Relaxed surfaces of Sr2CaAlFO4 (P4/mbm)

Miller indices refer to the conventional cell with roughly a = 6.6 Å, c = 10.9 Å. A slab's termination, or an adsorbate's site, needn't be the most stable one. Unless it was free, the lattice is the bulk crystal's, which may come from another functional.

A (101) slab (8 Al, 8 Ca, 8 F, 32 O and 16 Sr atoms), relaxed in r2SCAN with the first 30 atoms held:
72
Lattice="6.6134 0 0 0 12.8371 0 0 0 26.7938" pbc="T T F"
Sr 2.203 0.739 11.509
Ca 5.497 7.151 11.52
O 0.956 11.491 11.71
O 4.256 5.206 11.798
Al 0 10.022 11.942
Sr 3.307 10.012 11.936
Sr 0 3.738 12.023
Al 3.307 3.728 12.017
O 4.263 2.258 12.25
O 0.95 8.544 12.162
Ca 2.19 6.598 12.44
Sr 5.51 0.173 12.451
O 5.657 10.506 13.349
O 0.956 1.54 13.445
O 2.357 4.228 13.426
F 0 6.023 13.397
O 4.256 7.818 13.368
F 3.307 12.441 13.397
Sr 1.104 11.873 14.343
Ca 4.423 5.448 14.354
O 2.351 9.788 14.544
O 5.664 3.502 14.632
Sr 0 8.308 14.771
Al 3.307 8.318 14.777
Al 0 2.024 14.851
Sr 3.307 2.034 14.857
O 2.357 6.84 14.996
O 5.657 0.555 15.084
Ca 1.117 4.895 15.274
Sr 4.411 11.307 15.285
F 0.218 9.341 7.96
O 1.445 4.981 8.138
O 4.8 11.417 8.099
Sr 1.151 2.658 8.549
Ca 4.685 9.121 8.594
O 2.372 0.37 8.833
O 5.585 6.811 9.018
Sr 0.332 11.528 9.09
Al 3.456 11.772 9.121
Al 0.083 5.429 9.155
O 5.734 3.888 9.32
Sr 3.486 5.408 9.35
O 2.602 10.216 9.417
Sr 4.416 1.835 9.618
Ca 1.116 8.304 9.676
F 0.012 1.293 10.369
O 2.464 3.218 10.522
F 3.236 7.646 10.461
O 5.687 9.49 10.559
O 0.85 5.91 10.712
O 4.156 12.347 10.664
O 5.793 6.017 16.026
O 4.203 8.822 16.225
O 2.445 12.689 16.158
O 0.851 2.564 16.298
F 3.33 4.362 16.335
F 0.008 10.864 16.502
Ca 5.5 3.844 17.007
O 0.73 8.098 17.342
Sr 2.197 10.146 17.267
O 4.187 1.92 17.447
Sr 6.411 0.381 17.538
Al 6.489 6.548 17.587
Sr 3.017 6.804 17.617
Al 3.214 0.377 17.702
O 0.967 5.126 17.805
O 4.283 11.809 17.942
Ca 2.154 3.074 18.051
Sr 5.333 9.265 18.371
O 5.152 6.798 18.642
O 1.857 0.939 18.669
F 3.086 8.891 19.009

A (100) slab (8 Al, 8 Ca, 8 F, 32 O and 16 Sr atoms), relaxed in r2SCAN:
72
Lattice="6.6134 0 0 0 11.0025 0 0 0 29.7259" pbc="T T F"
Sr 1.383 5.501 7.873
Ca 5.265 0 8.1
O 4.511 1.743 8.949
O 2.074 3.627 8.926
O 2.074 7.375 8.926
O 4.511 9.259 8.949
F 6.581 5.501 9.669
F 0.02 0 9.776
Al 3.286 2.679 9.846
Al 3.286 8.324 9.846
Sr 6.595 2.679 10.189
Sr 6.595 8.324 10.189
O 2.467 1.554 10.945
O 4.167 3.811 10.878
O 4.167 7.192 10.878
O 2.467 9.449 10.945
Sr 2.308 5.501 10.953
Ca 4.278 0 11.101
Ca 1.169 0 12.047
Sr 5.476 5.501 11.982
O 0.911 3.834 12.236
O 0.911 7.169 12.236
O 5.705 1.524 12.261
O 5.705 9.478 12.261
F 3.338 0 13.242
Sr 3.313 2.697 13.161
F 3.295 5.501 13.193
Sr 3.313 8.305 13.161
Al 0.007 2.685 13.259
Al 0.007 8.318 13.259
O 0.978 1.53 14.166
O 5.647 3.825 14.176
O 5.647 7.177 14.176
O 0.978 9.473 14.166
Ca 5.536 0 14.341
Sr 1.075 5.501 14.308
Ca 2.229 0 15.385
Sr 4.382 5.501 15.418
O 2.34 3.825 15.549
O 2.34 7.177 15.549
O 4.284 1.53 15.56
O 4.284 9.473 15.56
F 0.031 0 16.484
Al 3.314 2.685 16.466
F 6.601 5.501 16.533
Al 3.314 8.318 16.466
Sr 0.006 2.697 16.565
Sr 0.006 8.305 16.565
O 2.398 1.524 17.465
O 4.218 3.834 17.49
O 4.218 7.169 17.49
O 2.398 9.478 17.465
Ca 4.476 0 17.678
Sr 2.169 5.501 17.744
Ca 0.972 0 18.625
O 5.774 1.554 18.78
O 0.86 3.811 18.848
Sr 5.615 5.501 18.772
O 0.86 7.192 18.848
O 5.774 9.449 18.78
Sr 3.288 2.679 19.536
Sr 3.288 8.324 19.536
F 3.326 0 19.95
Al 6.593 2.679 19.88
Al 6.593 8.324 19.88
F 3.275 5.501 20.057
O 1.204 1.743 20.776
O 5.38 3.627 20.8
O 5.38 7.375 20.8
O 1.204 9.259 20.776
Ca 1.958 0 21.626
Sr 4.69 5.501 21.853

A (101) slab (8 Al, 8 Ca, 8 F, 32 O and 16 Sr atoms), relaxed in r2SCAN:
72
Lattice="6.6134 0 0 0 12.8371 0 0 0 27.2759" pbc="T T F"
O 2.547 0.344 7.706
O 1.931 10.228 7.761
Sr 4.014 2.152 8.182
Sr 6.37 11.357 8.184
Al 2.875 11.574 8.181
Ca 1.356 8.16 8.744
F 6.13 0.994 8.785
O 4.161 11.638 9.313
O 2.283 3.254 9.422
O 5.992 9.285 9.433
O 0.729 6.223 9.612
F 3.397 7.774 9.564
Sr 2.048 0.883 10.196
Ca 5.453 7.077 10.358
O 0.931 11.534 10.359
Al 3.351 3.741 10.748
Sr 0.173 3.984 10.715
O 4.474 5.08 10.661
O 4.238 2.19 10.789
Al 0.197 9.974 10.835
Sr 3.567 9.848 10.974
Sr 5.46 0.192 11.118
O 1.314 8.692 11.196
Ca 2.215 6.584 11.286
O 0.912 1.593 12.076
F 3.324 12.446 12.137
O 2.415 4.262 12.174
O 5.799 10.485 12.192
F 0.055 6.066 12.345
O 4.364 7.81 12.38
Sr 1.175 11.874 13.142
Ca 4.493 5.433 13.165
O 5.629 3.473 13.388
Al 0.02 2.047 13.527
O 2.466 9.837 13.536
Sr 3.366 2.068 13.613
O 5.772 0.505 13.74
Sr 0.06 8.274 13.663
Al 3.327 8.295 13.749
O 2.322 6.869 13.888
Ca 1.187 4.91 14.111
Sr 4.481 11.305 14.134
O 1.057 2.532 14.896
F 3.362 4.276 14.931
O 5.722 6.081 15.102
F 0.018 10.733 15.139
O 2.492 12.694 15.083
O 4.219 8.749 15.2
Ca 5.521 3.758 15.99
O 4.621 1.65 16.08
Sr 2.154 10.15 16.158
Sr 0.261 0.494 16.302
Al 3.504 0.369 16.441
Al 0.045 6.601 16.528
O 0.932 8.152 16.487
O 1.167 5.263 16.615
Sr 3.48 6.359 16.561
Ca 2.147 3.266 16.918
O 4.237 11.646 16.917
Sr 5.355 9.46 17.08
F 0.09 2.569 17.712
O 4.036 4.119 17.664
O 2.685 1.057 17.843
O 5.589 7.088 17.854
O 0.854 11.541 17.963
Ca 4.663 2.182 18.532
F 2.823 9.348 18.491
Sr 0.707 8.19 19.094
Al 6.182 11.605 19.095
Sr 3.063 11.822 19.092
O 5.238 0.115 19.515
O 5.854 9.999 19.57

A (201) slab (16 Al, 16 Ca, 16 F, 64 O and 32 Sr atoms), relaxed in r2SCAN:
144
Lattice="6.6134 0 0 0 22.9772 0 0 0 29.0951" pbc="T T F"
Ca 5.206 21.603 8.009
O 1.354 6.542 8.073
Ca 4.648 10.168 8.086
O 1.935 17.803 8.107
F 3.452 4.436 8.153
O 4.451 19.716 8.511
O 5.467 8.33 8.601
Sr 1.207 4.276 8.932
Al 3.269 18.487 9.027
Sr 3.462 6.856 9.105
Al 0.083 7.117 9.086
Sr 2.205 15.667 9.126
Sr 6.609 18.572 9.267
O 4.571 0.013 9.427
O 5.256 11.732 9.384
O 4.242 17.026 9.512
O 5.811 5.635 9.638
F 0.074 21.115 9.598
F 3.243 9.728 9.716
O 2.158 1.886 9.924
O 1.018 13.544 9.901
Sr 4.415 3.741 10.164
Sr 5.531 15.191 10.338
Al 3.313 0.68 10.491
Al 6.542 12.246 10.493
O 2.557 19.215 10.498
O 0.725 7.825 10.58
Sr 0.11 0.576 10.78
Sr 3.155 12.042 10.835
O 2.405 5.2 10.873
O 0.864 16.681 10.859
Ca 4.317 20.748 10.914
Ca 5.571 9.248 10.962
F 6.584 3.199 11.127
O 0.776 10.881 11.221
F 3.314 14.744 11.195
O 2.515 22.271 11.271
O 4.179 7.475 11.626
O 5.722 18.941 11.629
O 4.218 1.58 11.737
Ca 2.11 8.968 11.84
O 5.689 13.134 11.793
Ca 1.226 20.451 11.879
Sr 6.565 6.085 12.127
Al 3.261 6.063 12.181
Al 0.032 17.54 12.203
Sr 3.365 17.59 12.22
Sr 2.176 3.055 12.31
Sr 1.129 14.521 12.433
O 4.218 10.444 12.531
O 5.714 21.865 12.504
O 4.25 4.7 12.729
O 5.644 16.186 12.729
F 3.37 20.152 13.05
F 6.541 8.718 13.073
O 0.955 1.063 13.156
O 2.347 12.575 13.206
Sr 5.491 2.756 13.405
O 2.278 6.858 13.413
O 1.035 18.354 13.398
Sr 4.412 14.212 13.522
Sr 6.587 11.207 13.741
Sr 3.332 22.739 13.676
Al 3.283 11.196 13.833
Al 0.027 22.673 13.782
O 0.917 4.261 14.036
Ca 5.551 19.81 14.034
Ca 4.362 8.31 14.052
O 2.39 15.792 14.072
O 2.317 9.82 14.339
O 0.987 21.3 14.336
F 3.308 2.371 14.505
F 0.001 13.944 14.59
O 5.624 6.495 14.756
O 4.294 17.993 14.759
O 5.697 0.523 15.023
Ca 1.056 8.005 15.044
O 4.224 12.054 15.059
Ca 2.244 19.482 15.061
Al 6.59 5.119 15.262
Al 3.333 16.619 15.314
Sr 3.28 5.108 15.354
Sr 0.026 16.554 15.419
Sr 1.105 2.103 15.574
O 5.584 9.457 15.683
Sr 2.184 13.559 15.69
O 4.341 20.939 15.698
O 5.654 3.74 15.889
O 4.261 15.252 15.94
F 3.234 7.597 16.022
F 0.064 19.141 16.045
O 2.337 0.129 16.366
O 0.943 11.615 16.366
O 0.911 5.871 16.565
O 2.407 17.427 16.591
Sr 4.436 1.794 16.662
Sr 5.482 13.26 16.785
Al 6.568 10.252 16.914
Sr 0.058 21.703 16.875
Al 3.339 21.752 16.892
Sr 3.258 10.23 16.968
Ca 4.533 18.841 17.216
O 2.382 3.181 17.302
Ca 5.417 7.347 17.256
O 0.912 14.735 17.358
O 0.873 8.84 17.469
O 2.415 20.351 17.466
O 5.822 17.022 17.824
F 0.007 1.571 17.901
O 4.083 5.434 17.875
F 3.277 13.116 17.968
Ca 2.264 7.067 18.133
O 5.712 11.115 18.222
Ca 1.011 18.544 18.181
O 4.17 22.611 18.236
Sr 6.461 4.273 18.26
Sr 3.416 15.739 18.315
O 4.032 8.49 18.516
Al 3.235 4.069 18.602
Al 0.007 15.635 18.604
O 5.864 20.077 18.597
Sr 2.225 1.124 18.757
Sr 1.108 12.574 18.932
O 4.325 2.771 19.194
O 5.464 14.429 19.171
F 6.549 6.587 19.379
O 2.505 10.68 19.457
F 3.381 18.177 19.497
O 0.935 22.266 19.583
O 1.949 4.583 19.711
O 1.265 16.302 19.668
Sr 3.302 20.72 19.828
Sr 5.512 0.648 19.969
Al 3.389 9.198 20.01
Sr 0.155 9.459 19.99
Al 6.576 20.805 20.068
Sr 4.514 12.039 20.163
O 2.16 7.985 20.494
O 1.144 19.576 20.584
F 0.146 11.879 20.942
Ca 1.341 6.147 21.009
O 4.66 9.773 21.023
O 5.241 21.49 20.988
Ca 1.899 17.689 21.086

A (111) slab (12 Al, 12 Ca, 12 F, 48 O and 24 Sr atoms), relaxed in r2SCAN with the first 40 atoms held:
108
Lattice="9.3528 0 0 4.6764 11.955 0 0 0 28.3727" pbc="T T F"
Sr 4.676 0.625 12.004
Sr 9.353 0.625 12.004
Al 7.015 6.747 12.065
Al 11.691 6.747 12.065
Sr 7.015 3.538 12.397
O 3.681 7.809 12.517
O 10.348 7.809 12.517
O 7.015 11.139 12.473
O 2.338 5.169 12.864
F 4.676 3.234 13.113
F 9.353 3.234 13.113
Ca 5.435 9.211 13.113
Ca 8.594 9.211 13.113
O 7.015 1.299 13.362
O 10.348 10.614 13.709
O 13.034 10.614 13.709
Sr 2.338 2.93 13.828
O 7.015 7.283 13.752
Sr 4.676 5.843 14.222
Sr 9.353 5.843 14.222
Al 7.015 11.676 14.16
Al 11.691 11.676 14.16
O 0.986 0.77 14.606
O 3.69 0.77 14.606
Ca 11.691 8.593 14.566
O 7.015 4.397 14.679
O 7.015 10.089 14.945
Sr 5.454 2.319 15.265
Sr 8.576 2.319 15.265
F 4.676 8.297 15.265
F 9.353 8.297 15.265
O 11.691 6.505 15.584
O 7.015 0.241 15.851
O 3.69 3.868 15.923
O 10.339 3.868 15.923
Ca 7.015 8 15.963
Sr 4.676 10.75 16.308
Sr 9.353 10.75 16.308
Al 2.338 4.917 16.369
Al 7.015 4.917 16.369
Sr 9.38 2.133 8.114
Sr 2.341 5.223 8.131
Al 7.086 8.555 8.16
O 7.34 0.832 8.256
F 9.364 4.643 8.339
O 7.393 6.908 8.31
O 5.575 9.298 8.446
O 8.443 9.532 8.483
F 4.604 5.432 8.735
O 2.266 3.036 8.918
Ca 13.269 10.848 8.989
Ca 10.087 11.012 8.962
Sr 6.996 4.887 9.345
O 1.006 0.468 9.533
O 11.682 9.265 9.47
O 3.769 0.389 9.737
Al 2.444 1.502 9.848
Al 6.995 1.528 9.865
Sr 4.544 7.703 10.042
Sr 9.456 7.788 10.015
Ca 7.037 10.526 10.25
O 8.384 2.605 10.259
O 5.752 2.673 10.342
O 11.607 6.204 10.326
O 6.966 0.001 10.751
Sr 3.97 4.096 10.885
Sr 10.115 4.136 10.956
F 4.667 10.142 11.059
F 9.371 10.089 11.078
O 7.005 8.31 11.238
O 2.354 2.188 11.494
O 8.355 5.698 11.541
O 5.655 5.709 11.597
Ca 11.667 9.878 11.701
Sr 2.359 1.648 16.746
O 5.685 5.995 16.847
O 8.364 5.983 16.795
O 11.689 9.233 16.814
O 7.047 3.358 17.204
F 9.353 1.363 17.408
F 4.688 1.468 17.433
Ca 3.919 7.401 17.352
Ca 10.041 7.47 17.401
O 7.051 11.403 17.681
O 8.271 8.737 17.905
O 2.413 5.456 18.063
O 5.659 8.752 18.061
Sr 7.012 1.013 18.21
Sr 9.458 3.937 18.413
Sr 4.558 3.902 18.479
Al 7.039 9.853 18.499
Al 11.605 9.92 18.468
O 10.262 11.001 18.625
Ca 7.116 6.694 18.8
O 13.048 10.895 18.862
O 2.353 2.355 19.061
O 11.76 8.387 19.35
F 9.451 6.279 19.488
Sr 0.741 0.621 19.632
Sr 3.98 0.449 19.657
O 6.849 4.833 19.914
F 4.489 6.637 19.878
Ca 11.601 6.383 20.025
O 5.592 2.228 20.079
O 8.458 2.362 20.07
Sr 4.656 9.13 20.212
O 6.722 10.389 20.168
Al 6.984 3.192 20.272
